Relaxed structures from a DFT study of these cases:
- a 2-atom Pd cluster on Ta(110)
- a single Pd adatom on Ta(110)
- a 3-atom Pd cluster on Ta(110)
- a 4-atom Pd cluster on Ta(110)
- a 5-atom Pd cluster on Ta(110)
- a 6-atom Pd cluster on Ta(110)

They can include metastable forms and reference structures, such as a clean host or a free molecule. Learned potentials proposed many of the starting structures, and made any amorphous part.

A slab (Pd3Ta96), relaxed in PBEsol with the first 48 atoms held:
99
Lattice="11.3674 -8.038 0 7.5783 10.7173 0 0 0 25.4016" pbc="T T F"
Ta 7.579 -5.358 1.992
Ta 10.42 -5.358 1.992
Ta 3.789 -2.68 1.992
Ta 6.631 -2.68 1.992
Ta 9.473 -2.68 1.992
Ta 12.314 -2.68 1.992
Ta 0 0 1.992
Ta 2.842 0 1.992
Ta 5.684 0 1.992
Ta 8.526 0 1.992
Ta 11.367 0 1.992
Ta 14.209 0 1.992
Ta 1.895 2.68 1.992
Ta 4.737 2.68 1.992
Ta 7.579 2.68 1.992
Ta 10.42 2.68 1.992
Ta 13.262 2.68 1.992
Ta 16.104 2.68 1.992
Ta 3.789 5.358 1.992
Ta 6.631 5.358 1.992
Ta 9.473 5.358 1.992
Ta 12.314 5.358 1.992
Ta 5.684 8.038 1.992
Ta 8.526 8.038 1.992
Ta 9.473 -6.698 4.312
Ta 5.684 -4.019 4.312
Ta 8.526 -4.019 4.312
Ta 11.367 -4.019 4.312
Ta 1.895 -1.34 4.312
Ta 4.737 -1.34 4.312
Ta 7.579 -1.34 4.312
Ta 10.42 -1.34 4.312
Ta 13.262 -1.34 4.312
Ta 0.947 1.34 4.312
Ta 3.789 1.34 4.312
Ta 6.631 1.34 4.312
Ta 9.473 1.34 4.312
Ta 12.314 1.34 4.312
Ta 15.156 1.34 4.312
Ta 2.842 4.019 4.312
Ta 5.684 4.019 4.312
Ta 8.526 4.019 4.312
Ta 11.367 4.019 4.312
Ta 14.209 4.019 4.312
Ta 4.737 6.698 4.312
Ta 7.579 6.698 4.312
Ta 10.42 6.698 4.312
Ta 6.631 9.378 4.312
Ta 7.578 -5.352 6.613
Ta 10.411 -5.379 6.596
Ta 13.262 -5.354 6.634
Ta 3.791 -2.675 6.618
Ta 6.632 -2.668 6.623
Ta 9.467 -2.696 6.604
Ta 12.315 -2.68 6.637
Ta 15.162 -2.663 6.604
Ta 2.843 0.008 6.634
Ta 5.684 0.009 6.63
Ta 8.531 -0.004 6.633
Ta 11.368 -0.006 6.635
Ta 14.219 0.019 6.595
Ta 4.733 2.684 6.633
Ta 7.579 2.671 6.63
Ta 10.419 2.671 6.634
Ta 13.271 2.701 6.58
Ta 16.104 2.679 6.605
Ta 6.63 5.348 6.623
Ta 9.471 5.355 6.618
Ta 12.311 5.364 6.608
Ta 5.685 8.031 6.613
Ta 8.529 8.033 6.608
Ta 7.569 10.696 6.58
Ta 4.738 -1.332 8.843
Ta 0.909 1.251 8.846
Ta 15.178 1.344 8.841
Ta 12.353 1.428 8.847
Ta 8.524 4.01 8.843
Ta 14.204 4.023 8.829
Ta 17.029 4.014 8.841
Ta 7.59 6.699 8.828
Ta 10.42 6.699 8.842
Ta 13.251 6.698 8.827
Ta 6.636 9.373 8.829
Ta 11.351 -4.121 8.887
Ta 8.515 -4.004 8.851
Ta 14.232 -3.934 8.899
Ta 10.399 -1.426 8.897
Ta 7.573 -1.316 8.864
Ta 13.28 -1.238 8.885
Ta 6.633 1.34 8.864
Ta 9.508 1.298 8.909
Ta 3.757 1.38 8.909
Ta 5.691 3.995 8.865
Ta 11.355 4.042 8.852
Ta 4.748 6.683 8.851
Ta 9.486 9.355 8.852
Pd 13.232 -5.397 10.762
Pd 12.329 -2.69 10.795
Pd 11.42 0.018 10.762

A slab (Pd4Ta96), relaxed in r2SCAN+rVV10 with the first 48 atoms held:
100
Lattice="11.4114 -8.0691 0 7.6076 10.7588 0 0 0 25.5" pbc="T T F"
Ta 7.608 -5.379 2
Ta 10.46 -5.379 2
Ta 3.804 -2.69 2
Ta 6.657 -2.69 2
Ta 9.51 -2.69 2
Ta 12.362 -2.69 2
Ta 0 0 2
Ta 2.853 0 2
Ta 5.706 0 2
Ta 8.559 0 2
Ta 11.411 0 2
Ta 14.264 0 2
Ta 1.902 2.69 2
Ta 4.755 2.69 2
Ta 7.608 2.69 2
Ta 10.46 2.69 2
Ta 13.313 2.69 2
Ta 16.166 2.69 2
Ta 3.804 5.379 2
Ta 6.657 5.379 2
Ta 9.51 5.379 2
Ta 12.362 5.379 2
Ta 5.706 8.069 2
Ta 8.559 8.069 2
Ta 9.51 -6.724 4.329
Ta 5.706 -4.035 4.329
Ta 8.559 -4.035 4.329
Ta 11.411 -4.035 4.329
Ta 1.902 -1.345 4.329
Ta 4.755 -1.345 4.329
Ta 7.608 -1.345 4.329
Ta 10.46 -1.345 4.329
Ta 13.313 -1.345 4.329
Ta 0.951 1.345 4.329
Ta 3.804 1.345 4.329
Ta 6.657 1.345 4.329
Ta 9.51 1.345 4.329
Ta 12.362 1.345 4.329
Ta 15.215 1.345 4.329
Ta 2.853 4.035 4.329
Ta 5.706 4.035 4.329
Ta 8.559 4.035 4.329
Ta 11.411 4.035 4.329
Ta 14.264 4.035 4.329
Ta 4.755 6.724 4.329
Ta 7.608 6.724 4.329
Ta 10.46 6.724 4.329
Ta 6.657 9.414 4.329
Ta 7.608 -5.368 6.644
Ta 10.454 -5.401 6.625
Ta 9.501 -2.708 6.633
Ta 15.222 -2.669 6.625
Ta 14.272 0.02 6.619
Ta 4.763 2.708 6.633
Ta 13.323 2.712 6.607
Ta 16.169 2.695 6.636
Ta 6.657 5.369 6.645
Ta 9.51 5.371 6.641
Ta 12.361 5.388 6.641
Ta 8.549 8.046 6.607
Ta 5.703 8.064 6.636
Ta 7.601 10.738 6.619
Ta 3.805 -2.681 6.657
Ta 6.654 -2.677 6.652
Ta 12.36 -2.693 6.67
Ta 2.855 0.006 6.663
Ta 5.703 0.01 6.663
Ta 8.562 -0.009 6.663
Ta 11.41 -0.007 6.664
Ta 1.904 2.693 6.67
Ta 7.61 2.677 6.652
Ta 10.46 2.681 6.657
Ta 9.504 -6.712 8.886
Ta 11.39 -4.145 8.937
Ta 5.703 -4.019 8.875
Ta 8.547 -4.017 8.896
Ta 14.286 -3.925 8.938
Ta 10.436 -1.431 8.934
Ta 4.715 -1.304 8.944
Ta 7.59 -1.334 8.908
Ta 13.328 -1.241 8.924
Ta 0.937 1.24 8.924
Ta 6.675 1.335 8.909
Ta 9.551 1.304 8.945
Ta 15.235 1.345 8.874
Ta 18.049 1.344 8.874
Ta 3.828 1.43 8.935
Ta 12.403 1.433 8.886
Ta 5.717 4.018 8.897
Ta 8.561 4.019 8.875
Ta 14.254 4.034 8.86
Ta 11.397 4.054 8.889
Ta 4.761 6.713 8.886
Ta 7.617 6.725 8.861
Ta 10.475 6.705 8.889
Ta 9.47 9.327 8.887
Pd 13.307 -5.372 10.844
Pd 12.37 -2.698 10.843
Pd 2.805 -0.017 10.81
Pd 11.46 0.017 10.809

A slab (Pd4Ta96), relaxed in RPBE with the first 48 atoms held:
100
Lattice="11.5673 -8.1793 0 7.7115 10.9058 0 0 0 25.8483" pbc="T T F"
Ta 7.712 -5.453 2.027
Ta 10.603 -5.452 2.027
Ta 3.856 -2.727 2.027
Ta 6.748 -2.727 2.027
Ta 9.64 -2.727 2.027
Ta 12.531 -2.727 2.027
Ta 0 0 2.027
Ta 2.892 0 2.027
Ta 5.784 0 2.027
Ta 8.676 0 2.027
Ta 11.567 0 2.027
Ta 14.459 0 2.027
Ta 1.928 2.727 2.027
Ta 4.82 2.727 2.027
Ta 7.712 2.727 2.027
Ta 10.603 2.727 2.027
Ta 13.495 2.727 2.027
Ta 16.387 2.727 2.027
Ta 3.856 5.452 2.027
Ta 6.748 5.452 2.027
Ta 9.64 5.452 2.027
Ta 12.531 5.452 2.027
Ta 5.784 8.179 2.027
Ta 8.676 8.179 2.027
Ta 9.64 -6.816 4.388
Ta 5.784 -4.09 4.388
Ta 8.676 -4.09 4.388
Ta 11.567 -4.09 4.388
Ta 1.928 -1.363 4.388
Ta 4.82 -1.363 4.388
Ta 7.712 -1.363 4.388
Ta 10.603 -1.363 4.388
Ta 13.495 -1.363 4.388
Ta 0.964 1.363 4.388
Ta 3.856 1.363 4.388
Ta 6.748 1.363 4.388
Ta 9.64 1.363 4.388
Ta 12.531 1.363 4.388
Ta 15.423 1.363 4.388
Ta 2.892 4.09 4.388
Ta 5.784 4.09 4.388
Ta 8.676 4.09 4.388
Ta 11.567 4.09 4.388
Ta 14.459 4.09 4.388
Ta 4.82 6.816 4.388
Ta 7.712 6.816 4.388
Ta 10.603 6.816 4.388
Ta 6.748 9.542 4.388
Ta 10.6 -5.473 6.717
Ta 7.713 -5.443 6.735
Ta 3.856 -2.717 6.748
Ta 6.746 -2.715 6.742
Ta 9.634 -2.744 6.724
Ta 15.427 -2.706 6.717
Ta 14.464 0.02 6.711
Ta 4.825 2.744 6.724
Ta 7.713 2.715 6.742
Ta 10.604 2.717 6.748
Ta 16.391 2.731 6.727
Ta 13.505 2.75 6.698
Ta 6.747 5.443 6.735
Ta 9.64 5.444 6.732
Ta 12.531 5.462 6.732
Ta 5.78 8.174 6.727
Ta 8.665 8.156 6.698
Ta 7.707 10.885 6.711
Ta 12.53 -2.73 6.764
Ta 2.893 0.007 6.756
Ta 5.78 0.009 6.753
Ta 8.679 -0.009 6.753
Ta 11.566 -0.007 6.756
Ta 1.929 2.73 6.764
Ta 9.641 -6.805 8.992
Ta 5.782 -4.073 8.984
Ta 8.67 -4.073 9.001
Ta 7.697 -1.355 9.012
Ta 13.503 -1.259 9.048
Ta 0.956 1.259 9.049
Ta 6.763 1.355 9.012
Ta 15.44 1.365 8.982
Ta 18.298 1.361 8.982
Ta 12.568 1.451 9.002
Ta 5.788 4.073 9.001
Ta 8.677 4.073 8.984
Ta 11.555 4.109 8.996
Ta 14.45 4.089 8.971
Ta 4.819 6.805 8.992
Ta 7.721 6.816 8.971
Ta 10.616 6.796 8.996
Ta 9.602 9.455 9.002
Ta 11.551 -4.199 9.059
Ta 14.475 -3.98 9.059
Ta 10.582 -1.447 9.055
Ta 4.782 -1.323 9.053
Ta 9.678 1.323 9.053
Ta 3.878 1.447 9.055
Pd 12.531 -2.73 11.017
Pd 2.872 -0.049 10.978
Pd 11.588 0.048 10.978
Pd 1.929 2.728 11.017

A slab (Pd4Ta96), relaxed in PBEsol with the first 48 atoms held:
100
Lattice="11.3674 -8.038 0 7.5783 10.7173 0 0 0 25.4016" pbc="T T F"
Ta 7.579 -5.358 1.992
Ta 10.42 -5.358 1.992
Ta 3.789 -2.68 1.992
Ta 6.631 -2.68 1.992
Ta 9.473 -2.68 1.992
Ta 12.314 -2.68 1.992
Ta 0 0 1.992
Ta 2.842 0 1.992
Ta 5.684 0 1.992
Ta 8.526 0 1.992
Ta 11.367 0 1.992
Ta 14.209 0 1.992
Ta 1.895 2.68 1.992
Ta 4.737 2.68 1.992
Ta 7.579 2.68 1.992
Ta 10.42 2.68 1.992
Ta 13.262 2.68 1.992
Ta 16.104 2.68 1.992
Ta 3.789 5.358 1.992
Ta 6.631 5.358 1.992
Ta 9.473 5.358 1.992
Ta 12.314 5.358 1.992
Ta 5.684 8.038 1.992
Ta 8.526 8.038 1.992
Ta 9.473 -6.698 4.312
Ta 5.684 -4.019 4.312
Ta 8.526 -4.019 4.312
Ta 11.367 -4.019 4.312
Ta 1.895 -1.34 4.312
Ta 4.737 -1.34 4.312
Ta 7.579 -1.34 4.312
Ta 10.42 -1.34 4.312
Ta 13.262 -1.34 4.312
Ta 0.947 1.34 4.312
Ta 3.789 1.34 4.312
Ta 6.631 1.34 4.312
Ta 9.473 1.34 4.312
Ta 12.314 1.34 4.312
Ta 15.156 1.34 4.312
Ta 2.842 4.019 4.312
Ta 5.684 4.019 4.312
Ta 8.526 4.019 4.312
Ta 11.367 4.019 4.312
Ta 14.209 4.019 4.312
Ta 4.737 6.698 4.312
Ta 7.579 6.698 4.312
Ta 10.42 6.698 4.312
Ta 6.631 9.378 4.312
Ta 10.414 -5.38 6.599
Ta 7.579 -5.347 6.617
Ta 3.79 -2.671 6.63
Ta 6.629 -2.666 6.625
Ta 9.465 -2.698 6.606
Ta 12.313 -2.683 6.643
Ta 15.163 -2.659 6.598
Ta 2.844 0.006 6.636
Ta 5.681 0.01 6.636
Ta 8.529 -0.009 6.636
Ta 11.366 -0.007 6.637
Ta 14.217 0.02 6.592
Ta 1.896 2.683 6.643
Ta 4.745 2.698 6.607
Ta 7.581 2.667 6.625
Ta 10.42 2.671 6.63
Ta 13.272 2.702 6.58
Ta 16.107 2.685 6.609
Ta 6.631 5.348 6.618
Ta 9.474 5.351 6.614
Ta 12.314 5.367 6.614
Ta 5.681 8.033 6.61
Ta 8.516 8.016 6.581
Ta 7.571 10.697 6.592
Ta 9.467 -6.686 8.85
Ta 5.681 -4.004 8.838
Ta 15.177 1.34 8.838
Ta 17.979 1.339 8.838
Ta 12.355 1.427 8.85
Ta 8.528 4.004 8.838
Ta 14.199 4.019 8.824
Ta 4.743 6.686 8.85
Ta 7.588 6.699 8.824
Ta 11.346 -4.129 8.9
Ta 8.514 -4.002 8.859
Ta 14.23 -3.91 8.901
Ta 10.396 -1.425 8.897
Ta 4.696 -1.299 8.907
Ta 7.561 -1.329 8.871
Ta 13.276 -1.236 8.887
Ta 0.934 1.235 8.887
Ta 6.649 1.33 8.872
Ta 9.514 1.299 8.908
Ta 3.814 1.425 8.898
Ta 5.695 4.002 8.86
Ta 11.354 4.038 8.853
Ta 10.434 6.679 8.852
Ta 9.434 9.291 8.851
Pd 13.256 -5.352 10.799
Pd 12.323 -2.688 10.799
Pd 2.794 -0.017 10.766
Pd 11.416 0.017 10.765

A slab (Pd5Ta96), relaxed in r2SCAN+rVV10 with the first 48 atoms held:
101
Lattice="11.4114 -8.0691 0 7.6076 10.7588 0 0 0 25.5" pbc="T T F"
Ta 7.608 -5.379 2
Ta 10.46 -5.379 2
Ta 3.804 -2.69 2
Ta 6.657 -2.69 2
Ta 9.51 -2.69 2
Ta 12.362 -2.69 2
Ta 0 0 2
Ta 2.853 0 2
Ta 5.706 0 2
Ta 8.559 0 2
Ta 11.411 0 2
Ta 14.264 0 2
Ta 1.902 2.69 2
Ta 4.755 2.69 2
Ta 7.608 2.69 2
Ta 10.46 2.69 2
Ta 13.313 2.69 2
Ta 16.166 2.69 2
Ta 3.804 5.379 2
Ta 6.657 5.379 2
Ta 9.51 5.379 2
Ta 12.362 5.379 2
Ta 5.706 8.069 2
Ta 8.559 8.069 2
Ta 9.51 -6.724 4.329
Ta 5.706 -4.035 4.329
Ta 8.559 -4.035 4.329
Ta 11.411 -4.035 4.329
Ta 1.902 -1.345 4.329
Ta 4.755 -1.345 4.329
Ta 7.608 -1.345 4.329
Ta 10.46 -1.345 4.329
Ta 13.313 -1.345 4.329
Ta 0.951 1.345 4.329
Ta 3.804 1.345 4.329
Ta 6.657 1.345 4.329
Ta 9.51 1.345 4.329
Ta 12.362 1.345 4.329
Ta 15.215 1.345 4.329
Ta 2.853 4.035 4.329
Ta 5.706 4.035 4.329
Ta 8.559 4.035 4.329
Ta 11.411 4.035 4.329
Ta 14.264 4.035 4.329
Ta 4.755 6.724 4.329
Ta 7.608 6.724 4.329
Ta 10.46 6.724 4.329
Ta 6.657 9.414 4.329
Ta 3.807 -2.68 6.641
Ta 6.653 -2.712 6.622
Ta 12.373 -2.666 6.636
Ta 2.85 0.013 6.646
Ta 5.697 -0.023 6.628
Ta 11.421 0.023 6.627
Ta 14.268 -0.013 6.647
Ta 4.745 2.666 6.637
Ta 10.466 2.711 6.621
Ta 13.311 2.681 6.641
Ta 16.155 2.663 6.613
Ta 9.518 5.4 6.619
Ta 12.363 5.38 6.64
Ta 15.208 5.357 6.619
Ta 8.571 8.095 6.613
Ta 11.409 -8.057 6.653
Ta 10.461 -5.373 6.66
Ta 13.308 -5.365 6.659
Ta 9.513 -2.686 6.671
Ta 8.559 -0.001 6.675
Ta 7.604 2.685 6.671
Ta 3.81 5.365 6.66
Ta 6.657 5.372 6.661
Ta 5.71 8.056 6.653
Ta 12.317 -6.675 8.938
Ta 8.543 -4.137 8.926
Ta 5.7 -4.019 8.883
Ta 11.43 -3.947 8.931
Ta 7.589 -1.458 8.939
Ta 1.901 -1.328 8.869
Ta 4.748 -1.331 8.895
Ta 13.336 -1.348 8.903
Ta 10.483 -1.235 8.934
Ta 6.635 1.234 8.935
Ta 3.782 1.348 8.902
Ta 12.37 1.331 8.895
Ta 15.217 1.328 8.869
Ta 9.53 1.457 8.938
Ta 5.689 3.946 8.933
Ta 2.853 4.035 8.917
Ta 11.419 4.018 8.884
Ta 14.251 4.04 8.87
Ta 17.078 3.951 8.887
Ta 8.576 4.136 8.926
Ta 4.802 6.675 8.939
Ta 10.476 6.719 8.87
Ta 7.65 6.806 8.888
Ta 6.658 9.413 8.9
Pd 10.407 -5.388 10.812
Pd 9.497 -2.67 10.846
Pd 8.557 0.003 10.849
Pd 7.618 2.675 10.846
Pd 6.708 5.392 10.813

A slab (Pd5Ta96), relaxed in r2SCAN+rVV10 with the first 48 atoms held:
101
Lattice="11.4114 -8.0691 0 7.6076 10.7588 0 0 0 25.5" pbc="T T F"
Ta 7.608 -5.379 2
Ta 10.46 -5.379 2
Ta 3.804 -2.69 2
Ta 6.657 -2.69 2
Ta 9.51 -2.69 2
Ta 12.362 -2.69 2
Ta 0 0 2
Ta 2.853 0 2
Ta 5.706 0 2
Ta 8.559 0 2
Ta 11.411 0 2
Ta 14.264 0 2
Ta 1.902 2.69 2
Ta 4.755 2.69 2
Ta 7.608 2.69 2
Ta 10.46 2.69 2
Ta 13.313 2.69 2
Ta 16.166 2.69 2
Ta 3.804 5.379 2
Ta 6.657 5.379 2
Ta 9.51 5.379 2
Ta 12.362 5.379 2
Ta 5.706 8.069 2
Ta 8.559 8.069 2
Ta 9.51 -6.724 4.329
Ta 5.706 -4.035 4.329
Ta 8.559 -4.035 4.329
Ta 11.411 -4.035 4.329
Ta 1.902 -1.345 4.329
Ta 4.755 -1.345 4.329
Ta 7.608 -1.345 4.329
Ta 10.46 -1.345 4.329
Ta 13.313 -1.345 4.329
Ta 0.951 1.345 4.329
Ta 3.804 1.345 4.329
Ta 6.657 1.345 4.329
Ta 9.51 1.345 4.329
Ta 12.362 1.345 4.329
Ta 15.215 1.345 4.329
Ta 2.853 4.035 4.329
Ta 5.706 4.035 4.329
Ta 8.559 4.035 4.329
Ta 11.411 4.035 4.329
Ta 14.264 4.035 4.329
Ta 4.755 6.724 4.329
Ta 7.608 6.724 4.329
Ta 10.46 6.724 4.329
Ta 6.657 9.414 4.329
Ta 7.588 -5.366 6.623
Ta 10.439 -5.411 6.584
Ta 3.804 -2.69 6.635
Ta 6.654 -2.677 6.639
Ta 9.5 -2.696 6.636
Ta 12.353 -2.703 6.646
Ta 0.019 -0.013 6.623
Ta 2.865 0.002 6.639
Ta 14.274 0.013 6.646
Ta 1.899 2.679 6.636
Ta 13.316 2.701 6.636
Ta 16.188 2.721 6.584
Ta 12.35 5.378 6.639
Ta 5.715 8.076 6.636
Ta 8.561 8.057 6.639
Ta 15.202 -2.68 6.681
Ta 5.715 0.013 6.657
Ta 8.575 0.005 6.67
Ta 11.425 -0.009 6.682
Ta 4.755 2.707 6.671
Ta 7.608 2.69 6.662
Ta 10.461 2.673 6.671
Ta 6.641 5.374 6.671
Ta 9.501 5.367 6.657
Ta 11.3 -4.193 8.824
Ta 15.328 1.504 8.824
Ta 9.509 -6.724 8.861
Ta 5.697 -4.028 8.873
Ta 8.497 -4.019 8.878
Ta 1.911 -1.351 8.873
Ta 4.747 -1.355 8.871
Ta 7.593 -1.319 8.892
Ta 0.985 1.293 8.878
Ta 3.833 1.34 8.892
Ta 6.673 1.366 8.902
Ta 8.544 4.012 8.902
Ta 11.382 4.039 8.892
Ta 14.229 4.087 8.878
Ta 7.622 6.698 8.892
Ta 10.468 6.735 8.871
Ta 6.718 9.399 8.878
Ta 14.213 -4.092 8.955
Ta 10.424 -1.414 8.954
Ta 13.315 -1.346 8.973
Ta 16.203 -1.277 8.954
Ta 9.546 1.319 8.98
Ta 12.415 1.402 8.954
Ta 5.672 4.059 8.981
Pd 12.232 -2.893 10.778
Pd 14.409 0.195 10.778
Pd 15.086 -2.597 10.874
Pd 11.548 -0.098 10.872
Pd 13.312 -1.342 12.591

A slab (Pd5Ta96), relaxed in RPBE with the first 48 atoms held:
101
Lattice="11.5673 -8.1793 0 7.7115 10.9058 0 0 0 25.8483" pbc="T T F"
Ta 7.712 -5.453 2.027
Ta 10.603 -5.452 2.027
Ta 3.856 -2.727 2.027
Ta 6.748 -2.727 2.027
Ta 9.64 -2.727 2.027
Ta 12.531 -2.727 2.027
Ta 0 0 2.027
Ta 2.892 0 2.027
Ta 5.784 0 2.027
Ta 8.676 0 2.027
Ta 11.567 0 2.027
Ta 14.459 0 2.027
Ta 1.928 2.727 2.027
Ta 4.82 2.727 2.027
Ta 7.712 2.727 2.027
Ta 10.603 2.727 2.027
Ta 13.495 2.727 2.027
Ta 16.387 2.727 2.027
Ta 3.856 5.452 2.027
Ta 6.748 5.452 2.027
Ta 9.64 5.452 2.027
Ta 12.531 5.452 2.027
Ta 5.784 8.179 2.027
Ta 8.676 8.179 2.027
Ta 9.64 -6.816 4.388
Ta 5.784 -4.09 4.388
Ta 8.676 -4.09 4.388
Ta 11.567 -4.09 4.388
Ta 1.928 -1.363 4.388
Ta 4.82 -1.363 4.388
Ta 7.712 -1.363 4.388
Ta 10.603 -1.363 4.388
Ta 13.495 -1.363 4.388
Ta 0.964 1.363 4.388
Ta 3.856 1.363 4.388
Ta 6.748 1.363 4.388
Ta 9.64 1.363 4.388
Ta 12.531 1.363 4.388
Ta 15.423 1.363 4.388
Ta 2.892 4.09 4.388
Ta 5.784 4.09 4.388
Ta 8.676 4.09 4.388
Ta 11.567 4.09 4.388
Ta 14.459 4.09 4.388
Ta 4.82 6.816 4.388
Ta 7.712 6.816 4.388
Ta 10.603 6.816 4.388
Ta 6.748 9.542 4.388
Ta 11.564 -8.165 6.743
Ta 13.49 -5.44 6.749
Ta 3.86 -2.719 6.731
Ta 6.745 -2.748 6.712
Ta 12.539 -2.704 6.728
Ta 2.89 0.012 6.736
Ta 5.778 -0.022 6.718
Ta 11.573 0.022 6.718
Ta 14.461 -0.012 6.736
Ta 4.812 2.704 6.728
Ta 10.606 2.748 6.713
Ta 13.491 2.718 6.731
Ta 16.375 2.699 6.703
Ta 3.861 5.44 6.749
Ta 15.417 5.431 6.711
Ta 9.646 5.475 6.711
Ta 12.531 5.453 6.73
Ta 5.787 8.165 6.743
Ta 8.688 8.207 6.703
Ta 10.604 -5.445 6.753
Ta 9.642 -2.722 6.766
Ta 8.675 0 6.769
Ta 7.709 2.722 6.766
Ta 6.747 5.445 6.754
Ta 12.488 -6.769 9.047
Ta 8.665 -4.194 9.05
Ta 5.784 -4.076 8.989
Ta 4.819 -1.351 8.999
Ta 13.512 -1.366 9.005
Ta 1.927 -1.346 8.976
Ta 15.424 1.346 8.976
Ta 3.838 1.367 9.005
Ta 12.531 1.351 8.999
Ta 17.312 4.007 9.003
Ta 2.892 4.09 9.02
Ta 11.567 4.076 8.989
Ta 14.446 4.093 8.978
Ta 8.686 4.194 9.05
Ta 4.863 6.769 9.048
Ta 10.617 6.813 8.978
Ta 7.751 6.899 9.003
Ta 6.748 9.542 9.004
Ta 11.582 -4.005 9.055
Ta 7.698 -1.478 9.058
Ta 10.622 -1.255 9.055
Ta 6.729 1.254 9.056
Ta 9.653 1.478 9.058
Ta 5.768 4.004 9.054
Pd 10.577 -5.497 10.982
Pd 9.635 -2.715 11.016
Pd 8.673 0.002 11.016
Pd 7.713 2.718 11.016
Pd 6.771 5.499 10.982

A slab (Pd5Ta96), relaxed in PBEsol with the first 48 atoms held:
101
Lattice="11.3674 -8.038 0 7.5783 10.7173 0 0 0 25.4016" pbc="T T F"
Ta 7.579 -5.358 1.992
Ta 10.42 -5.358 1.992
Ta 3.789 -2.68 1.992
Ta 6.631 -2.68 1.992
Ta 9.473 -2.68 1.992
Ta 12.314 -2.68 1.992
Ta 0 0 1.992
Ta 2.842 0 1.992
Ta 5.684 0 1.992
Ta 8.526 0 1.992
Ta 11.367 0 1.992
Ta 14.209 0 1.992
Ta 1.895 2.68 1.992
Ta 4.737 2.68 1.992
Ta 7.579 2.68 1.992
Ta 10.42 2.68 1.992
Ta 13.262 2.68 1.992
Ta 16.104 2.68 1.992
Ta 3.789 5.358 1.992
Ta 6.631 5.358 1.992
Ta 9.473 5.358 1.992
Ta 12.314 5.358 1.992
Ta 5.684 8.038 1.992
Ta 8.526 8.038 1.992
Ta 9.473 -6.698 4.312
Ta 5.684 -4.019 4.312
Ta 8.526 -4.019 4.312
Ta 11.367 -4.019 4.312
Ta 1.895 -1.34 4.312
Ta 4.737 -1.34 4.312
Ta 7.579 -1.34 4.312
Ta 10.42 -1.34 4.312
Ta 13.262 -1.34 4.312
Ta 0.947 1.34 4.312
Ta 3.789 1.34 4.312
Ta 6.631 1.34 4.312
Ta 9.473 1.34 4.312
Ta 12.314 1.34 4.312
Ta 15.156 1.34 4.312
Ta 2.842 4.019 4.312
Ta 5.684 4.019 4.312
Ta 8.526 4.019 4.312
Ta 11.367 4.019 4.312
Ta 14.209 4.019 4.312
Ta 4.737 6.698 4.312
Ta 7.579 6.698 4.312
Ta 10.42 6.698 4.312
Ta 6.631 9.378 4.312
Ta 11.365 -8.026 6.626
Ta 10.421 -5.352 6.633
Ta 13.257 -5.344 6.632
Ta 3.793 -2.67 6.614
Ta 6.627 -2.701 6.595
Ta 9.476 -2.675 6.644
Ta 12.325 -2.655 6.609
Ta 2.839 0.013 6.619
Ta 5.675 -0.023 6.601
Ta 8.525 -0.001 6.648
Ta 11.377 0.023 6.601
Ta 14.213 -0.013 6.62
Ta 4.727 2.655 6.61
Ta 7.575 2.674 6.644
Ta 10.425 2.7 6.595
Ta 13.26 2.67 6.614
Ta 16.093 2.653 6.586
Ta 3.795 5.344 6.633
Ta 15.149 5.337 6.592
Ta 6.631 5.351 6.634
Ta 9.481 5.379 6.592
Ta 12.315 5.359 6.614
Ta 5.688 8.025 6.626
Ta 8.538 8.063 6.586
Ta 5.678 -4.003 8.846
Ta 1.894 -1.323 8.832
Ta 15.159 1.323 8.832
Ta 11.375 4.003 8.847
Ta 14.196 4.024 8.833
Ta 10.436 6.693 8.833
Ta 12.269 -6.649 8.901
Ta 8.51 -4.121 8.889
Ta 11.386 -3.932 8.894
Ta 7.56 -1.452 8.902
Ta 4.73 -1.326 8.858
Ta 13.285 -1.343 8.866
Ta 10.443 -1.231 8.897
Ta 6.61 1.229 8.898
Ta 3.767 1.343 8.865
Ta 12.323 1.326 8.859
Ta 9.493 1.451 8.901
Ta 5.667 3.931 8.896
Ta 17.012 3.936 8.851
Ta 2.842 4.019 8.88
Ta 8.543 4.12 8.889
Ta 4.784 6.649 8.902
Ta 7.62 6.78 8.851
Ta 6.632 9.377 8.863
Pd 10.367 -5.367 10.768
Pd 9.46 -2.66 10.802
Pd 8.524 0.003 10.805
Pd 7.588 2.664 10.802
Pd 6.682 5.371 10.769
